Relaxed surfaces of BZn2Ir2 (Immm)

Miller indices refer to the conventional cell with roughly a = 7.6 Å, b = 5.7 Å, c = 3.0 Å. A slab's termination, or an adsorbate's site, needn't be the most stable one. Unless it was free, the lattice is the bulk crystal's, which may come from another functional.

A (100) slab (4 B, 8 Ir and 8 Zn atoms), relaxed in r2SCAN+rVV10:
20
Lattice="2.9718 0 0 0 5.5404 0 0 0 29.8529" pbc="T T F"
Zn 0 2.77 7.364
B 0 0 8.717
Ir 1.486 1.393 8.93
Ir 1.486 4.148 8.93
Zn 0 2.77 10.654
Zn 1.486 0 11.155
Ir 0 1.357 12.922
B 1.486 2.77 12.916
Ir 0 4.184 12.922
Zn 1.486 0 14.672
Zn 0 2.77 15.181
B 0 0 16.937
Ir 1.486 1.413 16.931
Ir 1.486 4.127 16.931
Zn 0 2.77 18.698
Zn 1.486 0 19.199
Ir 0 1.378 20.923
Ir 0 4.163 20.923
B 1.486 2.77 21.136
Zn 1.486 0 22.489
